Relaxed structures: F-43m ZnTe(110) on I-42d ZnSnSb2(110)

2 cells of ZnTe(110) on 1 of ZnSnSb2(110), with [1-12] along [1-11]; the film is strained by +3.7% and +3.3% in the plane and −2.1% along its normal. The learned potential PET-MAD placed the film on the substrate, for up to three pairs of terminations. DFT then relaxed up to 6 Å on each side of the interface, with the rest of the substrate held and the rest of the film rigid, and the same atoms of each slab alone.

The interface (20 Sb, 10 Sn, 18 Te and 28 Zn atoms), relaxed in r2SCAN+rVV10:
76
Lattice="7.7172 0 0 -2.595 7.2678 0 0 0 53.76" pbc="T T F"
Sb 3.665 2.76 7.24
Sb -1.461 6.548 7.2
Zn 3.426 0.208 8.001
Sn 6.096 3.931 7.994
Zn -2.51 7.201 9.547
Sb 2.646 6.464 9.587
Sn 2.552 3.642 9.683
Sb -0.058 2.574 9.847
Sb -1.382 6.269 11.778
Sn 3.859 0 11.915
Zn -1.298 3.634 11.915
Sb 3.919 2.823 12.034
Sb 0.06 2.823 14.019
Sn 0 0 14.138
Zn 2.561 3.634 14.138
Sb 2.484 6.262 14.257
Sb 3.782 2.628 16.241
Zn 3.859 0 16.36
Sn -1.298 3.634 16.36
Sb -1.238 6.457 16.479
Sb 2.621 6.457 18.464
Zn 0 0 18.583
Sn 2.561 3.634 18.583
Sb -0.077 2.628 18.702
Sb -1.375 6.262 20.687
Sn 3.859 0 20.806
Zn -1.298 3.634 20.806
Sb 3.919 2.823 20.925
Sb 0.059 2.808 22.895
Zn 2.56 3.642 23.02
Sn -2.588 7.251 23.029
Sb 2.481 6.273 23.14
Sb 3.788 2.612 25.109
Sn -1.294 3.635 25.22
Zn 1.299 7.237 25.266
Sb -1.225 6.455 25.362
Sn 2.52 3.735 27.36
Sb 2.543 6.529 27.438
Zn 5.068 7.205 27.432
Sb -0.078 2.61 27.55
Zn -1.303 3.726 29.585
Te -1.336 6.384 29.61
Zn 1.216 7.195 29.561
Te 3.863 2.703 29.668
Zn 7.66 0.027 31.712
Te -0.036 2.733 31.715
Zn 2.477 3.693 31.739
Te 2.529 6.375 31.726
Zn 3.8 0.029 33.823
Te 3.834 2.731 33.812
Zn 6.368 3.671 33.819
Te -1.325 6.367 33.819
Zn 7.665 0.032 35.92
Te -0.023 2.731 35.919
Zn 2.509 3.666 35.92
Te 2.539 6.364 35.919
Zn 3.806 0.032 38.027
Te 3.836 2.731 38.026
Zn 6.367 3.666 38.027
Te -1.32 6.364 38.026
Zn 7.665 0.032 40.134
Te -0.023 2.731 40.133
Zn 2.509 3.666 40.134
Te 2.539 6.364 40.133
Zn 3.799 0.039 42.219
Te 3.826 2.739 42.248
Zn 6.36 3.673 42.219
Te -1.33 6.373 42.248
Te -0.018 2.731 44.335
Te 2.543 6.365 44.335
Zn 7.663 0.037 44.395
Zn 2.507 3.671 44.395
Zn 3.42 0.312 45.874
Zn 5.981 3.946 45.874
Te 3.729 2.816 46.568
Te -1.428 6.45 46.568

The strained slab of F-43m ZnTe(110) alone (18 Te and 18 Zn atoms), relaxed in r2SCAN+rVV10:
36
Lattice="7.7172 0 0 -2.595 7.2678 0 0 0 30.24" pbc="T T F"
Te 3.732 2.812 6.579
Te -1.424 6.447 6.579
Zn 3.421 0.311 7.273
Zn 5.982 3.945 7.274
Zn 7.665 0.037 8.751
Te -0.016 2.731 8.815
Zn 2.509 3.671 8.751
Te 2.544 6.365 8.815
Zn 3.798 0.04 10.927
Te 3.825 2.74 10.899
Zn 6.359 3.674 10.927
Te -1.331 6.375 10.899
Zn 7.666 0.032 13.013
Te -0.021 2.731 13.012
Zn 2.51 3.665 13.013
Te 2.54 6.364 13.012
Zn 3.808 0.032 15.12
Te 3.837 2.731 15.119
Zn 6.369 3.665 15.12
Te -1.319 6.364 15.119
Zn 7.666 0.032 17.228
Te -0.021 2.731 17.227
Zn 2.51 3.665 17.228
Te 2.54 6.364 17.227
Zn 3.8 0.039 19.312
Te 3.827 2.739 19.341
Zn 6.361 3.672 19.312
Te -1.329 6.373 19.341
Te -0.017 2.731 21.428
Te 2.544 6.365 21.428
Zn 7.664 0.037 21.489
Zn 2.508 3.671 21.489
Zn 3.421 0.312 22.967
Zn 5.982 3.946 22.967
Te 3.73 2.816 23.662
Te -1.426 6.45 23.662
